Relaxed structures: Pmc21 AlInN2(010) [wurtzite (10-10)] on F-43m BP(111)B

2 cells of AlInN2(010) on 4 of BP(111)B, with [101] along [10-1]; the film is strained by +3.3% and −2.6% in the plane and +0.1% along its normal. The learned potential PET-MAD placed the film on the substrate, for up to three pairs of terminations. DFT then relaxed up to 6 Å on each side of the interface, with the rest of the substrate held and the rest of the film rigid, and the same atoms of each slab alone.

The interface (16 Al, 36 B, 16 In, 32 N and 36 P atoms), relaxed in r2SCAN+rVV10:
136
Lattice="6.4021 0 0 -3.201 5.5444 0 0 0 60.48" pbc="T T F"
B 0.001 0.061 7.824
B -1.555 2.751 7.823
B 1.553 2.755 7.823
P 1.666 0.895 8.001
P 4.736 0.891 8.002
P -0.001 3.779 7.999
P 3.201 3.703 8.054
B 1.612 0.921 10.042
B 4.798 0.921 10.043
B 0.004 3.706 10.041
B 3.204 3.699 10.095
P 0.004 1.849 10.687
P 3.204 1.844 10.702
P -1.592 4.624 10.701
P 1.598 4.625 10.702
B 0 1.848 12.659
B 3.201 1.848 12.659
B -1.601 4.62 12.659
B 1.601 4.62 12.659
P 0 0 13.313
P 3.201 0 13.313
P -1.601 2.772 13.313
P 1.601 2.772 13.313
B 0 0 15.273
B 3.201 0 15.273
B -1.6 2.772 15.273
B 1.601 2.772 15.273
P 1.601 0.924 15.927
P 4.802 0.924 15.927
P 0 3.696 15.927
P 3.201 3.696 15.927
B 1.601 0.924 17.887
B 4.802 0.924 17.887
B 0 3.696 17.887
B 3.201 3.696 17.887
P 0 1.848 18.54
P 3.201 1.848 18.54
P -1.601 4.62 18.54
P 1.601 4.62 18.54
B 0 1.848 20.5
B 3.201 1.848 20.5
B -1.601 4.62 20.5
B 1.601 4.62 20.5
P 0 0 21.154
P 3.201 0 21.154
P -1.6 2.772 21.154
P 1.601 2.772 21.154
B 0 0 23.114
B 3.201 0 23.114
B -1.601 2.772 23.114
B 1.601 2.772 23.114
P 1.601 0.924 23.767
P 4.802 0.924 23.767
P 0 3.696 23.767
P 3.201 3.696 23.767
B 1.591 0.928 25.725
B 4.79 0.907 25.726
B 0.009 3.713 25.726
B 3.212 3.689 25.74
P -0.03 1.865 26.317
P 3.198 1.837 26.387
P -1.593 4.626 26.386
P 1.628 4.603 26.443
B -0.059 1.88 28.212
B 3.194 1.825 28.351
B -1.586 4.636 28.35
B 1.648 4.591 28.492
P 0.079 0.114 29.021
P 1.539 2.643 29.021
P 4.768 2.79 29.029
P 0.033 5.523 29.003
B 0.883 1.334 30.485
In 0.269 5.384 31.512
In 4.325 3.043 31.661
N 0.892 1.328 31.829
N 2.433 4.135 31.878
Al 6.079 0.181 32.736
Al 1.278 2.954 32.736
N 4.431 1.197 32.807
N -0.426 3.874 32.807
N 2.001 2.509 34.4
N -2.778 5.321 34.4
Al 3.65 1.568 34.497
Al -1.138 4.364 34.497
N -1.468 2.691 35.385
N 0.162 5.446 35.387
In 0.428 1.595 35.499
In 2.063 4.347 35.478
In 2.857 0.195 37.482
In 4.458 2.968 37.482
N 0.945 1.291 37.555
N 2.546 4.063 37.555
Al 6.059 0.189 38.437
Al 1.258 2.961 38.437
N 4.41 1.152 38.598
N -0.392 3.925 38.598
N 2.009 2.537 40.117
N -2.793 5.31 40.117
Al 3.658 1.576 40.279
Al -1.143 4.348 40.279
In 0.456 1.58 41.236
N -1.455 2.678 41.161
In 2.057 4.352 41.236
N 0.145 5.45 41.161
In 2.857 0.195 43.249
In 4.458 2.968 43.249
N 0.945 1.291 43.322
N 2.546 4.063 43.322
Al 6.059 0.189 44.205
Al 1.258 2.961 44.205
N 4.41 1.152 44.365
N -0.392 3.925 44.365
N 2.009 2.537 45.885
N -2.793 5.31 45.885
Al 3.658 1.576 46.046
Al -1.143 4.348 46.046
N -1.455 2.678 46.929
N 0.145 5.45 46.929
In 0.456 1.58 47.003
In 2.057 4.352 47.003
In 2.872 0.184 49.023
In 4.473 2.957 49.023
N 0.961 1.289 49.076
N 2.562 4.061 49.076
Al 6.06 0.194 49.908
Al 1.259 2.966 49.908
N 4.417 1.142 50.137
N -0.385 3.914 50.137
N 1.994 2.541 51.646
N -2.807 5.313 51.646
Al 3.646 1.587 51.893
Al -1.156 4.359 51.893
In 0.254 1.697 52.494
In 1.855 4.469 52.494
N -1.503 2.71 52.691
N 0.098 5.482 52.691

The strained slab of Pmc21 AlInN2(010) [wurtzite (10-10)] alone (16 Al, 16 In and 32 N atoms), relaxed in r2SCAN+rVV10:
64
Lattice="6.4021 0 0 -3.201 5.5444 0 0 0 34.56" pbc="T T F"
N 0.91 1.314 6.832
N 2.51 4.086 6.832
In 2.675 0.295 7
In 4.276 3.067 7
Al 6.058 0.19 7.619
Al 1.256 2.962 7.619
N 4.404 1.146 7.87
N -0.398 3.918 7.87
N 2.019 2.522 9.386
N -2.783 5.294 9.386
Al 3.66 1.575 9.599
Al -1.141 4.347 9.599
N -1.438 2.67 10.441
N 0.163 5.442 10.441
In 0.473 1.566 10.49
In 2.073 4.338 10.49
In 2.86 0.189 12.52
In 4.461 2.962 12.52
N 0.948 1.285 12.593
N 2.549 4.057 12.593
Al 6.063 0.183 13.475
Al 1.261 2.955 13.475
N 4.413 1.146 13.636
N -0.389 3.919 13.636
N 2.012 2.531 15.155
N -2.79 5.304 15.155
Al 3.662 1.57 15.316
Al -1.14 4.342 15.316
N -1.452 2.672 16.199
N 0.148 5.444 16.199
In 0.459 1.574 16.274
In 2.06 4.346 16.274
In 2.86 0.189 18.287
In 4.461 2.962 18.287
N 0.948 1.285 18.36
N 2.549 4.057 18.36
Al 6.063 0.183 19.243
Al 1.261 2.955 19.243
N 4.413 1.146 19.403
N -0.389 3.919 19.403
N 2.012 2.531 20.923
N -2.79 5.304 20.923
Al 3.662 1.57 21.084
Al -1.14 4.342 21.084
In 0.459 1.574 22.041
N -1.452 2.672 21.967
In 2.06 4.346 22.041
N 0.148 5.444 21.967
In 2.876 0.178 24.061
N 0.964 1.283 24.114
In 4.476 2.951 24.061
N 2.565 4.055 24.114
Al 6.063 0.188 24.946
Al 1.262 2.96 24.946
N 4.42 1.136 25.175
N -0.382 3.908 25.175
N 1.998 2.534 26.684
N -2.804 5.307 26.684
Al 3.649 1.581 26.931
Al -1.153 4.353 26.931
In 0.257 1.691 27.532
In 1.858 4.463 27.532
N -1.5 2.704 27.729
N 0.101 5.476 27.729

The interface (16 Al, 36 B, 16 In, 32 N and 36 P atoms), relaxed in r2SCAN+rVV10:
136
Lattice="6.4021 0 0 -3.201 5.5444 0 0 0 60.48" pbc="T T F"
P 1.612 4.647 7.373
B 4.804 0.757 8.77
B 0.177 3.83 8.767
B 3.059 3.818 8.759
B 1.6 0.954 9.06
P -1.586 4.637 9.235
P -0.013 1.893 9.251
P 3.226 1.886 9.254
P 1.617 4.649 9.757
B -1.616 4.62 11.324
B -0.015 1.879 11.355
B 3.204 1.881 11.355
B 1.603 4.63 11.613
P 3.171 0.026 12.042
P -1.609 2.798 12.018
P 0.017 0.033 12.059
P 1.598 2.768 12.066
B 0 0 14.015
B 3.201 0 14.015
B -1.6 2.772 14.015
B 1.601 2.772 14.015
P 1.601 0.924 14.669
P 4.802 0.924 14.669
P 0 3.696 14.669
P 3.201 3.696 14.669
B 1.601 0.924 16.629
B 4.802 0.924 16.629
B 0 3.696 16.629
B 3.201 3.696 16.629
P 0 1.848 17.283
P 3.201 1.848 17.283
P -1.601 4.62 17.283
P 1.601 4.62 17.283
B 0 1.848 19.243
B 3.201 1.848 19.243
B -1.601 4.62 19.243
B 1.601 4.62 19.243
P 0 0 19.896
P 3.201 0 19.896
P -1.6 2.772 19.896
P 1.601 2.772 19.896
B 0 0 21.856
B 3.201 0 21.856
B -1.601 2.772 21.856
B 1.601 2.772 21.856
P 1.601 0.924 22.51
P 4.802 0.924 22.51
P 0 3.696 22.51
P 3.201 3.696 22.51
B 1.601 0.924 24.47
B 4.802 0.924 24.47
B 0 3.696 24.47
B 3.201 3.696 24.47
P 0 1.848 25.123
P 3.201 1.848 25.123
P -1.601 4.62 25.123
P 1.601 4.62 25.123
B 3.216 1.836 27.093
B 0.017 1.859 27.093
B -1.597 4.614 27.109
B 1.591 4.648 27.056
P 1.623 2.832 27.703
P 3.188 5.538 27.711
P -1.583 2.764 27.775
P -0.001 5.526 27.82
B 6.389 0.008 29.647
B 1.767 2.833 29.582
B 4.717 2.698 29.704
B 3.186 0.077 29.83
P 1.53 1.074 30.148
P 4.83 0.911 30.404
P 3.252 3.71 30.377
In -0.718 4.607 31.892
N 5.077 0.867 32.127
N 3.445 3.639 32.093
In 0.724 1.834 32.347
Al 3.804 1.947 33.093
Al 2.218 4.714 33.086
N 2.315 0.832 33.333
N 0.637 3.711 33.3
N 4.594 2.38 34.74
N 2.993 5.14 34.739
Al 1.489 0.481 34.961
Al -0.152 3.306 34.962
N 1.129 2.167 35.816
In 4.636 0.545 35.892
In 3.017 3.303 35.896
N -0.448 4.943 35.861
In 0.631 1.904 37.91
In -0.969 4.676 37.91
N 5.128 0.796 37.983
N 3.527 3.568 37.983
Al 3.838 1.902 38.865
Al 2.238 4.674 38.865
N 2.179 0.955 39.026
N 0.578 3.727 39.026
N 4.58 2.34 40.545
N 2.98 5.112 40.545
Al 1.436 0.516 40.707
Al -0.164 3.288 40.707
N 1.127 2.183 41.589
N -0.474 4.955 41.589
In 4.634 0.517 41.664
In 3.033 3.289 41.664
In 0.631 1.904 43.678
In -0.969 4.676 43.678
N 5.128 0.796 43.75
N 3.527 3.568 43.75
Al 3.838 1.902 44.633
Al 2.238 4.674 44.633
N 2.179 0.955 44.794
N 0.578 3.727 44.794
N 4.58 2.34 46.313
N 2.98 5.112 46.313
Al 1.436 0.516 46.474
Al -0.164 3.288 46.474
In 4.634 0.517 47.432
N 1.127 2.183 47.357
In 3.033 3.289 47.432
N -0.474 4.955 47.357
N 5.138 0.809 49.504
In 0.648 1.912 49.451
N 3.538 3.581 49.504
In -0.952 4.684 49.451
Al 3.834 1.905 50.336
Al 2.234 4.677 50.336
N 2.191 0.955 50.565
N 0.591 3.728 50.565
N 4.571 2.329 52.074
N 2.97 5.102 52.074
Al 1.421 0.51 52.321
Al -0.18 3.283 52.321
In 4.431 0.401 52.922
In 2.83 3.173 52.922
N 1.075 2.158 53.119
N -0.526 4.93 53.119
